Relaxed structures from a DFT study of cyclo[CCCH2CHCHCCHCH] adsorbed on Al/Ir-terminated IrAl(110)

They can include metastable forms and reference structures, such as a clean host or a free molecule. Learned potentials proposed many of the starting structures, and made any amorphous part.

A slab (Al32C8H6Ir32), relaxed in rev-vdW-DF2 with the first 32 atoms held:
78
Lattice="10.4141 0 0 -3.4714 9.8185 0 0 0 22.5" pbc="T T F"
Ir 0.868 1.227 6
Al 3.471 1.227 6
Ir 6.075 1.227 6
Al 8.678 1.227 6
Al 0 3.682 6
Ir 2.603 3.682 6
Al 5.207 3.682 6
Ir 7.81 3.682 6
Ir -0.868 6.136 6
Al 1.736 6.136 6
Ir 4.339 6.136 6
Al 6.943 6.136 6
Al -1.736 8.591 6
Ir 0.868 8.591 6
Al 3.471 8.591 6
Ir 6.075 8.591 6
Al 0 0 8.126
Ir 2.603 0 8.126
Al 5.207 0 8.126
Ir 7.81 0 8.126
Ir -0.868 2.455 8.126
Al 1.736 2.455 8.126
Ir 4.339 2.455 8.126
Al 6.943 2.455 8.126
Al -1.736 4.909 8.126
Ir 0.868 4.909 8.126
Al 3.471 4.909 8.126
Ir 6.075 4.909 8.126
Ir -2.603 7.364 8.126
Al 0 7.364 8.126
Ir 2.603 7.364 8.126
Al 5.207 7.364 8.126
Ir 0.899 1.217 10.223
Ir 6.08 1.236 10.188
Ir 2.555 3.705 10.219
Ir 7.804 3.679 10.195
Ir -0.846 6.103 10.217
Ir 4.293 6.174 10.247
Ir 0.893 8.591 10.217
Ir 6.087 8.562 10.222
Al 3.474 1.248 10.284
Al 8.69 1.221 10.26
Al -0.017 3.644 10.275
Al 5.196 3.688 10.261
Al 1.75 6.149 10.285
Al 6.933 6.127 10.288
Al -1.748 8.592 10.28
Al 3.49 8.61 10.287
Ir 7.821 0.043 12.285
Ir 9.51 2.439 12.291
Ir 4.352 2.481 12.285
Ir 6.061 4.89 12.287
Al -0.021 7.374 12.267
Al 5.231 0.074 12.388
Al 3.514 4.879 12.437
Al 8.613 4.863 12.449
Ir 0.87 4.959 12.41
Ir 7.775 7.44 12.372
Ir -0.925 9.804 12.351
Al 10.377 0.037 12.544
Al 1.734 2.446 12.498
Ir 2.589 7.366 12.485
Al 5.214 7.378 12.522
Al 6.932 2.466 12.594
C -0.489 8.539 14.003
C -1.383 7.486 14.058
C 0.851 5.681 14.216
C 2.028 6.552 14.47
C 1.955 7.982 14.593
H 2.882 6.046 14.945
H 2.845 8.445 15.032
C 0.66 8.717 14.976
C -1.345 6.414 15.059
H 0.881 9.792 15.083
C -0.276 5.582 15.155
H 8.173 6.238 15.662
H -0.276 4.75 15.869
H 0.368 8.341 15.976

A slab (Al32C8H6Ir32), relaxed in rev-vdW-DF2 with the first 32 atoms held:
78
Lattice="10.4141 0 0 -3.4714 9.8185 0 0 0 22.5" pbc="T T F"
Ir 0.868 1.227 6
Al 3.471 1.227 6
Ir 6.075 1.227 6
Al 8.678 1.227 6
Al 0 3.682 6
Ir 2.603 3.682 6
Al 5.207 3.682 6
Ir 7.81 3.682 6
Ir -0.868 6.136 6
Al 1.736 6.136 6
Ir 4.339 6.136 6
Al 6.943 6.136 6
Al -1.736 8.591 6
Ir 0.868 8.591 6
Al 3.471 8.591 6
Ir 6.075 8.591 6
Al 0 0 8.126
Ir 2.603 0 8.126
Al 5.207 0 8.126
Ir 7.81 0 8.126
Ir -0.868 2.455 8.126
Al 1.736 2.455 8.126
Ir 4.339 2.455 8.126
Al 6.943 2.455 8.126
Al -1.736 4.909 8.126
Ir 0.868 4.909 8.126
Al 3.471 4.909 8.126
Ir 6.075 4.909 8.126
Ir -2.603 7.364 8.126
Al 0 7.364 8.126
Ir 2.603 7.364 8.126
Al 5.207 7.364 8.126
Ir 6.116 1.182 10.241
Ir 0.889 1.253 10.22
Ir 2.611 3.693 10.185
Al 5.221 3.672 10.247
Ir 7.848 3.658 10.232
Al 1.712 6.14 10.248
Ir 4.333 6.13 10.198
Ir -0.91 6.154 10.225
Ir 0.818 8.625 10.247
Ir 6.042 8.597 10.205
Al 3.494 1.242 10.28
Al 8.687 1.238 10.3
Al 0.004 3.721 10.272
Al 6.926 6.12 10.271
Al 3.438 8.549 10.266
Al -1.733 8.6 10.306
Al -3.434 9.792 12.234
Ir 4.373 2.485 12.266
Ir 0.887 4.941 12.283
Ir 6.039 4.875 12.273
Ir 2.548 7.31 12.272
Ir 7.778 7.328 12.32
Ir 9.504 2.495 12.406
Al 1.787 2.56 12.362
Ir 4.323 9.78 12.36
Al 6.913 2.464 12.478
Al 8.673 4.91 12.525
Al 5.098 7.215 12.545
Al -0.02 7.321 12.535
Ir -0.789 9.788 12.49
Al 1.75 9.807 12.516
Al 3.463 4.897 12.605
C 0.248 1.276 13.75
C 6.845 8.365 13.883
C 5.554 8.906 13.889
C 1.666 1.106 14.177
C 8.494 0.308 14.443
C 9.444 1.477 14.461
H 2.272 1.911 14.636
C -1.455 9.59 14.603
C -2.591 8.633 15.018
H 7.678 0.303 15.17
H 9.336 2.18 15.296
H -0.575 9.517 15.251
H -2.151 7.681 15.351
H -3.108 9.087 15.886

A slab (Al32C8H6Ir32), relaxed in rev-vdW-DF2 with the first 32 atoms held:
78
Lattice="10.4141 0 0 -3.4714 9.8185 0 0 0 22.5" pbc="T T F"
Ir 0.868 1.227 6
Al 3.471 1.227 6
Ir 6.075 1.227 6
Al 8.678 1.227 6
Al 0 3.682 6
Ir 2.603 3.682 6
Al 5.207 3.682 6
Ir 7.81 3.682 6
Ir -0.868 6.136 6
Al 1.736 6.136 6
Ir 4.339 6.136 6
Al 6.943 6.136 6
Al -1.736 8.591 6
Ir 0.868 8.591 6
Al 3.471 8.591 6
Ir 6.075 8.591 6
Al 0 0 8.126
Ir 2.603 0 8.126
Al 5.207 0 8.126
Ir 7.81 0 8.126
Ir -0.868 2.455 8.126
Al 1.736 2.455 8.126
Ir 4.339 2.455 8.126
Al 6.943 2.455 8.126
Al -1.736 4.909 8.126
Ir 0.868 4.909 8.126
Al 3.471 4.909 8.126
Ir 6.075 4.909 8.126
Ir -2.603 7.364 8.126
Al 0 7.364 8.126
Ir 2.603 7.364 8.126
Al 5.207 7.364 8.126
Ir 0.866 1.228 10.208
Ir 6.1 1.201 10.211
Ir 2.61 3.688 10.187
Ir 7.851 3.665 10.219
Ir -0.892 6.144 10.214
Ir 4.339 6.133 10.195
Ir 0.844 8.618 10.222
Ir 6.065 8.586 10.225
Al 3.484 1.232 10.29
Al 8.674 1.248 10.301
Al 0.006 3.697 10.288
Al 5.222 3.671 10.255
Al 1.727 6.146 10.259
Al 6.939 6.122 10.282
Al -1.733 8.586 10.281
Al 3.454 8.578 10.277
Al 10.324 0.035 12.327
Ir 4.36 2.481 12.28
Ir 0.904 4.932 12.28
Ir 6.058 4.887 12.273
Ir 2.6 7.338 12.277
Ir 7.773 0.036 12.361
Ir -0.859 2.474 12.397
Al 1.779 2.497 12.383
Ir -2.519 7.362 12.351
Ir -0.9 9.761 12.358
Al 5.17 0.003 12.514
Al 6.941 2.482 12.521
Al -1.733 4.914 12.52
Al 0.045 7.344 12.526
Al 5.184 7.299 12.498
Al 3.481 4.912 12.557
C -2.247 9.754 14.015
C -2.922 8.548 14.052
C 5.003 9.713 14.298
C -0.401 1.906 14.478
H 1.815 1.882 14.757
C 0.968 1.178 14.864
C 6.443 7.905 14.881
C 5.154 8.378 14.904
C 9.051 0.904 15.008
H -0.397 2.855 15.037
H 6.686 6.911 15.271
H 4.325 7.792 15.317
H 0.927 0.912 15.937
H 9.153 0.728 16.094
